Relaxed structures from a DFT study of interstitial Au at the extrinsic stacking fault on (111) in Si (Fd-3m)

They can include metastable forms, forms that only their symmetry keeps from distorting, and reference structures, such as a clean host or a free molecule. Many lattices were held, and may come from another functional. Learned potentials proposed many of the starting structures, and made any amorphous part.

A periodic cell with the fault and a point defect at one site (1 Au and 240 Si atoms, charge +1), relaxed in r2SCAN:
241
Lattice="11.54 -6.6626 0 0 13.3252 0 0 0 31.4439" pbc="T T T"
Si 5.769 -3.332 2.326
Si 9.618 -3.332 2.334
Si 0.001 0.001 2.329
Si 3.845 0.001 2.329
Si 7.693 0.001 2.326
Si 1.923 3.329 2.329
Si 5.768 3.33 2.334
Si 9.617 3.331 2.327
Si -0.001 6.662 2.326
Si 3.847 6.662 2.326
Si 7.693 6.663 2.327
Si 1.923 9.995 2.334
Si 7.692 -4.442 3.109
Si 1.923 -1.108 3.117
Si 5.769 -1.11 3.105
Si 9.616 -1.109 3.109
Si 0.002 2.219 3.117
Si 3.844 2.219 3.117
Si 7.695 2.221 3.11
Si 1.923 5.551 3.105
Si 5.771 5.553 3.109
Si 9.618 5.553 3.105
Si -0.001 8.882 3.109
Si 3.847 8.882 3.109
Si 7.689 -4.44 5.462
Si 1.923 -1.108 5.474
Si 5.767 -1.109 5.457
Si 9.613 -1.108 5.462
Si 0.002 2.219 5.474
Si 3.844 2.219 5.474
Si 7.697 2.222 5.463
Si 1.923 5.549 5.456
Si 5.773 5.555 5.463
Si 9.619 5.553 5.457
Si -0.001 8.879 5.462
Si 3.847 8.879 5.462
Si 7.688 -2.218 6.239
Si 11.537 -2.218 6.24
Si 5.774 1.11 6.24
Si 3.849 4.445 6.24
Si 7.698 4.444 6.24
Si 11.538 4.438 6.24
Si 1.924 7.767 6.239
Si 9.612 7.773 6.24
Si 3.848 11.1 6.24
Si 1.923 1.11 6.276
Si 9.617 1.11 6.252
Si 5.77 7.773 6.252
Si 7.684 -2.215 8.591
Si 11.536 -2.209 8.591
Si 1.923 1.11 8.644
Si 5.783 1.107 8.592
Si 9.617 1.11 8.608
Si 7.703 4.447 8.592
Si 11.531 4.432 8.592
Si 3.85 4.454 8.592
Si 1.923 7.762 8.591
Si 5.77 7.773 8.608
Si 9.604 7.77 8.592
Si 3.855 11.095 8.592
Si 5.774 -3.333 9.395
Si 9.61 -3.327 9.351
Si 3.871 -0.014 9.378
Si 7.697 -0.002 9.395
Si 5.777 3.335 9.352
Si 9.613 3.329 9.395
Si 1.924 3.358 9.378
Si 11.517 6.649 9.377
Si 0.001 6.666 9.395
Si 3.847 6.667 9.395
Si 7.69 6.66 9.395
Si 1.923 9.985 9.351
Si 9.521 -3.278 11.691
Si 3.993 -0.086 11.725
Si 5.863 3.385 11.692
Si 1.921 3.501 11.724
Si 11.394 6.579 11.724
Si 1.922 9.885 11.691
Si 7.704 0.007 11.751
Si 11.53 0.003 11.75
Si 9.618 3.32 11.75
Si 3.858 6.668 11.751
Si 7.684 6.669 11.751
Si 5.768 9.983 11.75
Au 1.923 1.11 12.318
Si 11.372 -4.343 12.586
Si 5.849 -1.155 12.606
Si 9.615 -1.095 12.552
Si 7.709 2.215 12.552
Si 11.526 2.209 12.552
Si 4.015 2.316 12.587
Si 9.541 5.508 12.606
Si 1.925 5.643 12.606
Si 5.773 5.569 12.552
Si 3.859 8.875 12.552
Si 7.676 8.877 12.552
Si 1.925 12.021 12.586
Si 7.692 -4.44 14.928
Si 9.615 -1.11 14.928
Si 7.696 2.222 14.928
Si 5.773 5.553 14.928
Si 0.001 8.881 14.928
Si 3.847 8.881 14.928
Si 11.507 -4.422 14.951
Si 5.781 -1.117 14.966
Si 3.881 2.24 14.952
Si 9.607 5.546 14.966
Si 1.924 5.564 14.965
Si 1.924 12.176 14.951
Si 9.593 -3.318 15.743
Si 0.001 0 15.708
Si 3.846 0 15.708
Si 7.701 0.006 15.728
Si 11.531 0.003 15.728
Si 1.924 3.33 15.707
Si 5.795 3.345 15.744
Si 9.619 3.321 15.728
Si 3.856 6.666 15.728
Si 7.686 6.669 15.728
Si 1.924 9.966 15.743
Si 5.768 9.984 15.728
Si 9.608 -3.326 18.087
Si 0.002 0.001 18.063
Si 3.846 0.001 18.063
Si 7.697 0.003 18.078
Si 11.536 0.001 18.078
Si 1.924 3.33 18.063
Si 5.779 3.336 18.088
Si 9.618 3.327 18.078
Si 3.852 6.664 18.078
Si 7.691 6.666 18.078
Si 1.924 9.984 18.087
Si 5.769 9.99 18.078
Si 9.618 -5.552 18.856
Si 3.847 -2.22 18.855
Si 7.686 -2.217 18.866
Si 1.924 1.111 18.852
Si 5.77 1.11 18.856
Si 9.617 1.111 18.869
Si 0.001 4.441 18.855
Si 3.847 4.441 18.855
Si 7.701 4.446 18.866
Si 1.924 7.765 18.866
Si 5.771 7.773 18.869
Si 0.001 11.105 18.856
Si 9.618 -5.552 21.229
Si 3.847 -2.219 21.229
Si 7.691 -2.219 21.236
Si 1.924 1.111 21.227
Si 5.769 1.11 21.229
Si 9.617 1.111 21.239
Si 0.001 4.441 21.229
Si 3.846 4.441 21.229
Si 7.696 4.443 21.237
Si 1.924 7.77 21.236
Si 5.771 7.773 21.239
Si 0.001 11.106 21.229
Si 5.769 -3.33 22.02
Si 9.617 -3.331 22.014
Si 0.001 0.001 22.015
Si 3.847 0.001 22.015
Si 7.692 0.001 22.02
Si 1.924 3.331 22.015
Si 5.771 3.332 22.015
Si 9.619 3.333 22.02
Si 0.001 6.661 22.02
Si 3.847 6.661 22.02
Si 7.696 6.664 22.02
Si 1.924 9.994 22.014
Si 5.769 -3.33 24.371
Si 9.617 -3.331 24.367
Si 0.001 0 24.368
Si 3.846 0.001 24.368
Si 7.692 0.001 24.371
Si 1.924 3.331 24.368
Si 5.77 3.331 24.367
Si 9.618 3.332 24.371
Si 0 6.661 24.371
Si 3.847 6.661 24.371
Si 7.695 6.663 24.371
Si 1.924 9.994 24.367
Si 7.694 -4.44 25.15
Si 1.924 -1.111 25.149
Si 9.616 -1.111 25.149
Si 0 2.221 25.149
Si 3.847 2.221 25.149
Si 7.694 2.222 25.15
Si 5.771 5.552 25.15
Si 0.001 8.883 25.149
Si 3.846 8.883 25.149
Si 5.769 -1.11 25.151
Si 1.924 5.551 25.151
Si 9.618 5.553 25.151
Si 7.694 -4.441 27.503
Si 1.923 -1.11 27.502
Si 5.77 -1.11 27.505
Si 9.616 -1.111 27.503
Si 0 2.221 27.502
Si 3.847 2.221 27.502
Si 7.693 2.221 27.503
Si 1.924 5.551 27.504
Si 5.77 5.551 27.503
Si 9.617 5.552 27.505
Si 0.001 8.883 27.503
Si 3.846 8.883 27.503
Si 9.617 -5.552 28.285
Si 3.846 -2.221 28.285
Si 7.694 -2.221 28.285
Si 1.923 1.11 28.283
Si 5.77 1.111 28.285
Si 9.617 1.11 28.282
Si 0 4.441 28.284
Si 3.847 4.441 28.285
Si 7.693 4.442 28.285
Si 1.923 7.773 28.285
Si 5.77 7.773 28.282
Si 0.001 11.104 28.285
Si 9.617 -5.552 30.638
Si 3.846 -2.221 30.638
Si 7.694 -2.222 30.639
Si 1.923 1.11 30.636
Si 5.769 1.111 30.639
Si 9.616 1.11 30.635
Si 0 4.44 30.638
Si 3.847 4.441 30.638
Si 7.693 4.441 30.639
Si 1.923 7.774 30.639
Si 5.77 7.773 30.636
Si 0.001 11.105 30.638
Si 5.769 -3.332 31.417
Si 9.618 -3.332 31.423
Si 0.001 0 31.42
Si 3.846 0 31.419
Si 7.693 0 31.418
Si 1.923 3.33 31.419
Si 5.769 3.331 31.423
Si 9.617 3.331 31.418
Si 0 6.662 31.417
Si 3.847 6.662 31.417
Si 7.693 6.663 31.418
Si 1.923 9.995 31.423

A periodic cell with the fault and a point defect at one site (1 Au and 240 Si atoms, charge +1), relaxed in r2SCAN:
241
Lattice="11.54 -6.6626 0 0 13.3252 0 0 0 31.4439" pbc="T T T"
Si 5.771 -3.331 2.338
Si 9.618 -3.331 2.338
Si 0.001 0 2.337
Si 3.847 0.001 2.338
Si 7.693 0.001 2.336
Si 1.924 3.331 2.338
Si 5.771 3.332 2.338
Si 9.617 3.332 2.338
Si 0.001 6.663 2.338
Si 3.847 6.662 2.336
Si 7.694 6.663 2.338
Si 1.924 9.995 2.338
Si 7.695 -4.441 3.117
Si 1.924 -1.109 3.119
Si 5.77 -1.11 3.118
Si 9.616 -1.109 3.116
Si 0.001 2.221 3.119
Si 3.848 2.221 3.119
Si 7.694 2.221 3.118
Si 1.924 5.552 3.118
Si 5.771 5.553 3.118
Si 9.618 5.553 3.118
Si 0.001 8.884 3.117
Si 3.848 8.882 3.116
Si 7.695 -4.441 5.47
Si 1.924 -1.11 5.472
Si 5.77 -1.11 5.47
Si 9.615 -1.108 5.468
Si 0.001 2.221 5.472
Si 3.848 2.222 5.473
Si 7.694 2.222 5.471
Si 1.923 5.552 5.47
Si 5.771 5.552 5.471
Si 9.618 5.553 5.471
Si 0.002 8.885 5.47
Si 3.848 8.881 5.468
Si 11.537 -2.219 6.246
Si 3.847 11.101 6.246
Si 9.617 -5.552 6.252
Si 7.694 -2.22 6.25
Si 1.925 1.111 6.254
Si 5.771 1.111 6.252
Si 9.619 1.113 6.25
Si 3.847 4.443 6.252
Si 7.695 4.443 6.251
Si 1.925 7.773 6.25
Si 5.773 7.773 6.25
Si 0.001 11.105 6.252
Si 9.617 -5.552 8.606
Si 7.693 -2.219 8.603
Si 11.532 -2.216 8.597
Si 1.925 1.111 8.608
Si 5.772 1.109 8.606
Si 9.62 1.116 8.603
Si 3.847 4.445 8.606
Si 7.696 4.443 8.604
Si 1.925 7.771 8.603
Si 5.777 7.773 8.603
Si 0.001 11.104 8.606
Si 3.846 11.095 8.597
Si 5.772 -3.333 9.383
Si 9.613 -3.33 9.385
Si 0.001 0 9.385
Si 3.849 -0.012 9.374
Si 7.7 0.003 9.382
Si 1.915 3.339 9.374
Si 5.772 3.333 9.381
Si 9.618 3.335 9.391
Si 0 6.665 9.384
Si 3.853 6.667 9.382
Si 7.697 6.662 9.391
Si 1.923 9.99 9.385
Si 9.606 -3.33 11.737
Si 3.847 -0.033 11.723
Si 7.706 0.005 11.733
Si 11.537 0.004 11.736
Si 1.895 3.347 11.723
Si 5.776 3.335 11.734
Si 9.615 3.336 11.744
Si 3.857 6.671 11.733
Si 7.697 6.659 11.744
Si 11.537 6.661 11.736
Si 1.919 9.984 11.736
Si 5.772 9.989 11.735
Si 3.821 2.206 12.42
Si 11.525 -4.443 12.517
Si 5.792 -1.114 12.512
Si 9.622 -1.112 12.531
Si 7.695 2.221 12.531
Si 11.534 2.22 12.531
Si 1.931 5.572 12.512
Si 5.771 5.554 12.531
Si 9.621 5.555 12.541
Si 3.848 8.888 12.531
Si 7.69 8.879 12.531
Si 1.915 12.202 12.517
Si 3.934 2.271 14.752
Si 11.518 -4.418 14.888
Si 5.892 -1.14 14.88
Si 9.64 -1.107 14.906
Si 7.725 2.239 14.904
Si 11.536 2.227 14.905
Si 5.802 5.57 14.904
Si 9.65 5.571 14.918
Si 1.959 5.671 14.881
Si 3.861 8.902 14.906
Si 7.696 8.876 14.905
Si 1.933 12.184 14.888
Si 3.937 -0.142 15.616
Si 1.845 3.48 15.617
Si 5.788 -3.339 15.707
Si 9.6 -3.324 15.699
Si 0.041 0.024 15.717
Si 7.745 0.027 15.715
Si 5.806 3.352 15.682
Si 9.635 3.352 15.707
Si 0.003 6.682 15.707
Si 3.896 6.694 15.715
Si 7.721 6.668 15.707
Si 1.921 9.976 15.699
Au 2.897 1.672 16.888
Si 5.729 3.308 18.049
Si 9.564 -3.358 18.051
Si 3.928 -0.151 18.149
Si 7.711 -0.007 18.067
Si 11.522 0.008 18.06
Si 9.59 3.327 18.059
Si 7.676 6.642 18.059
Si 11.505 6.643 18.082
Si 3.849 6.682 18.067
Si 1.874 9.963 18.051
Si 5.767 9.975 18.06
Si 1.831 3.475 18.151
Si 7.66 4.423 18.848
Si 7.67 -2.224 18.86
Si 11.417 -2.19 18.887
Si 5.794 1.086 18.879
Si 9.614 1.119 18.861
Si 11.509 4.425 18.861
Si 3.837 4.474 18.879
Si 1.909 7.754 18.86
Si 5.775 7.767 18.861
Si 9.586 7.755 18.861
Si 3.811 10.984 18.887
Si 1.835 1.063 19.013
Si 9.615 -5.552 21.234
Si 7.689 -2.219 21.235
Si 5.785 1.112 21.25
Si 9.62 1.115 21.234
Si 7.69 4.44 21.225
Si 3.856 4.454 21.25
Si 1.922 7.768 21.235
Si 5.776 7.774 21.234
Si -0.001 11.103 21.234
Si 11.519 -2.217 21.255
Si 1.949 1.125 21.344
Si 3.839 11.084 21.255
Si 9.604 -3.336 22.033
Si 3.875 -0.016 22.042
Si 7.705 -0.001 22.03
Si 11.538 0.005 22.031
Si 5.774 3.334 22.03
Si 9.613 3.335 22.022
Si 1.924 3.363 22.042
Si 3.852 6.673 22.03
Si 7.695 6.658 22.022
Si 11.535 6.659 22.031
Si 1.913 9.985 22.033
Si 5.774 9.99 22.031
Si 9.611 -3.334 24.383
Si 3.856 -0.008 24.391
Si 7.697 -0.001 24.381
Si 11.539 0.002 24.382
Si 1.921 3.343 24.391
Si 5.77 3.331 24.381
Si 9.614 3.333 24.375
Si 3.848 6.667 24.381
Si 7.693 6.659 24.375
Si 11.538 6.662 24.384
Si 1.918 9.99 24.383
Si 5.771 9.992 24.382
Si 11.538 -4.44 25.16
Si 5.779 -1.115 25.168
Si 9.618 -1.112 25.163
Si 3.846 2.22 25.158
Si 7.694 2.221 25.16
Si 11.534 2.221 25.163
Si 1.924 5.562 25.168
Si 5.77 5.552 25.16
Si 9.615 5.551 25.161
Si 3.846 8.885 25.162
Si 7.691 8.878 25.163
Si 1.924 12.212 25.159
Si 1.923 -1.111 27.513
Si 5.774 -1.112 27.519
Si 9.617 -1.111 27.515
Si 0 2.221 27.513
Si 3.846 2.221 27.512
Si 7.693 2.221 27.513
Si 11.537 2.221 27.515
Si 1.924 5.556 27.519
Si 5.77 5.552 27.513
Si 9.616 5.552 27.514
Si 3.846 8.884 27.515
Si 7.692 8.881 27.515
Si 9.617 -5.552 28.295
Si 3.847 -2.22 28.295
Si 7.696 -2.223 28.297
Si 1.923 1.11 28.293
Si 5.77 1.111 28.294
Si 9.616 1.11 28.296
Si 0.001 4.442 28.296
Si 3.847 4.442 28.294
Si 7.693 4.442 28.295
Si 1.923 7.776 28.297
Si 5.769 7.772 28.296
Si 0 11.105 28.295
Si 9.617 -5.552 30.648
Si 3.847 -2.22 30.648
Si 7.695 -2.222 30.65
Si 1.923 1.111 30.647
Si 5.77 1.111 30.647
Si 9.616 1.11 30.649
Si 0.001 4.442 30.648
Si 3.847 4.441 30.647
Si 7.694 4.442 30.648
Si 1.923 7.775 30.65
Si 5.77 7.773 30.648
Si 0 11.105 30.648
Si 5.77 -3.331 31.429
Si 9.618 -3.331 31.43
Si 0.001 0 31.429
Si 3.847 0.001 31.429
Si 7.693 0 31.428
Si 1.924 3.331 31.429
Si 5.771 3.332 31.429
Si 9.617 3.332 31.429
Si 0 6.663 31.429
Si 3.847 6.662 31.428
Si 7.694 6.663 31.429
Si 1.924 9.995 31.43
